Relaxed crystal structures

Ba3Cu2O5 (P4/mmm), relaxed in r2SCAN:
{"group": "P4/mmm", "cell": {"a": 3.881, "c": 10.866}, "sites": [["Ba", "1a", 0, 0, 0], ["Ba", "2g", 0, 0, 0.3519], ["Cu", "2h", 0.5, 0.5, 0.1793], ["O", "1d", 0.5, 0.5, 0.5], ["O", "4i", 0, 0.5, 0.1794]]}

Ba3Cu2O5 (Cmcm), relaxed in r2SCAN:
{"group": "Cmcm", "cell": {"a": 3.853, "b": 42.795, "c": 4.067}, "sites": [["Ba", "4c", 0, 0.4356, 0.25], ["Ba", "4c", 0, 0.1295, 0.25], ["Ba", "4c", 0, 0.2181, 0.25], ["Cu", "4c", 0, 0.0233, 0.25], ["Cu", "4c", 0, 0.3265, 0.25], ["O", "4c", 0, 0.9796, 0.25], ["O", "4c", 0, 0.0673, 0.25], ["O", "4c", 0, 0.3717, 0.25], ["O", "4c", 0, 0.6738, 0.25], ["O", "4c", 0, 0.2813, 0.25]]}

Ba3Cu2O5 (P-1), relaxed in r2SCAN:
{"group": "P-1", "cell": {"a": 6.426, "b": 7.08, "c": 3.856, "alpha": 103.18, "beta": 99.38, "gamma": 84.44}, "sites": [["Ba", "1g", 0, 0.5, 0.5], ["Ba", "2i", 0.5801, 0.2542, 0.6458], ["Cu", "2i", 0.1865, 0.1015, -0.0066], ["O", "1d", 0.5, 0, 0], ["O", "2i", 0.8952, 0.1624, 0.117], ["O", "2i", 0.2777, 0.367, 0.0579]]}

Ba3Cu2O5 (P2221), relaxed in r2SCAN:
{"group": "P222_1", "cell": {"a": 5.878, "b": 9.423, "c": 6.511}, "sites": [["Ba", "2d", 0.5, 0.9486, 0.25], ["Ba", "2d", 0.5, 0.3408, 0.25], ["Ba", "2c", 0, 0.6636, 0.25], ["Cu", "2a", -0.002, 0, 0], ["Cu", "2c", 0, 0.1882, 0.25], ["O", "4e", 0.2218, 0.1494, 0.0359], ["O", "4e", 0.7772, 0.1641, 0.0261], ["O", "2b", 0.2565, 0.5, 0]]}

Ba3Cu2O5 (Cm), relaxed in r2SCAN:
{"group": "Cm", "cell": {"a": 9.114, "b": 6.078, "c": 12.868, "beta": 101.68}, "sites": [["Ba", "2a", 0.25, 0.5, 0], ["Ba", "2a", 0.9951, 0.5, 0.1829], ["Ba", "2a", 0.8911, 0.5, 0.8144], ["Ba", "2a", 0.3435, 0.5, 0.361], ["Ba", "2a", 0.1341, 0.5, 0.6238], ["Ba", "2a", 0.2052, 0, 0.5078], ["Cu", "2a", 0.1201, 0, 0.0649], ["Cu", "2a", 0.055, 0, 0.8693], ["Cu", "2a", 0.1682, 0, 0.2599], ["Cu", "2a", 0.0027, 0, 0.669], ["O", "4b", 0.0027, 0.218, -0.0317], ["O", "4b", 0.2312, 0.2191, 0.1599], ["O", "4b", 0.1154, 0.217, 0.7742], ["O", "4b", 0.1078, 0.2306, 0.3443], ["O", "4b", 0.9081, 0.226, 0.5751]]}

Ba3Cu2O5 (Pmmn), relaxed in r2SCAN:
{"group": "Pmmn", "origin": 2, "cell": {"a": 3.854, "b": 4.068, "c": 85.538}, "sites": [["Ba", "2a", 0.25, 0.25, 0.9834], ["Ba", "2b", 0.25, 0.75, 0.9193], ["Ba", "2b", 0.25, 0.75, 0.1138], ["Ba", "2a", 0.25, 0.25, 0.1781], ["Ba", "2a", 0.25, 0.25, 0.7893], ["Ba", "2a", 0.25, 0.25, 0.745], ["Ba", "2a", 0.25, 0.25, 0.2869], ["Ba", "2a", 0.25, 0.25, 0.3313], ["Ba", "2a", 0.25, 0.25, 0.6367], ["Ba", "2a", 0.25, 0.25, 0.5923], ["Ba", "2a", 0.25, 0.25, 0.4396], ["Ba", "2a", 0.25, 0.25, 0.484], ["Cu", "2a", 0.25, 0.25, 0.0369], ["Cu", "2b", 0.25, 0.75, 0.0603], ["Cu", "2b", 0.25, 0.75, 0.8658], ["Cu", "2a", 0.25, 0.25, 0.8425], ["Cu", "2a", 0.25, 0.25, 0.2327], ["Cu", "2a", 0.25, 0.25, 0.6909], ["Cu", "2a", 0.25, 0.25, 0.3855], ["Cu", "2a", 0.25, 0.25, 0.5382], ["O", "2a", 0.25, 0.25, 0.0148], ["O", "2a", 0.25, 0.25, 0.0588], ["O", "2b", 0.25, 0.75, 0.0385], ["O", "2b", 0.25, 0.75, 0.0824], ["O", "2b", 0.25, 0.75, 0.8879], ["O", "2b", 0.25, 0.75, 0.844], ["O", "2a", 0.25, 0.25, 0.8643], ["O", "2a", 0.25, 0.25, 0.8204], ["O", "2a", 0.25, 0.25, 0.21], ["O", "2a", 0.25, 0.25, 0.2553], ["O", "2b", 0.25, 0.75, 0.2328], ["O", "2a", 0.25, 0.25, 0.7134], ["O", "2a", 0.25, 0.25, 0.6683], ["O", "2b", 0.25, 0.75, 0.6909], ["O", "2a", 0.25, 0.25, 0.3629], ["O", "2a", 0.25, 0.25, 0.408], ["O", "2b", 0.25, 0.75, 0.3855], ["O", "2a", 0.25, 0.25, 0.5607], ["O", "2a", 0.25, 0.25, 0.5156], ["O", "2b", 0.25, 0.75, 0.5382]]}

Ba3Cu2O5 (Cmcm), relaxed in r2SCAN:
{"group": "Cmcm", "cell": {"a": 4.039, "b": 42.68, "c": 3.913}, "sites": [["Ba", "4c", 0, 0.4355, 0.25], ["Ba", "4c", 0, 0.1299, 0.25], ["Ba", "4c", 0, 0.2181, 0.25], ["Cu", "4c", 0, 0.0238, 0.25], ["Cu", "4c", 0, 0.3264, 0.25], ["O", "4c", 0, 0.9794, 0.25], ["O", "4c", 0, 0.0683, 0.25], ["O", "4c", 0, 0.372, 0.25], ["O", "4c", 0, 0.8261, 0.25], ["O", "4c", 0, 0.281, 0.25]]}
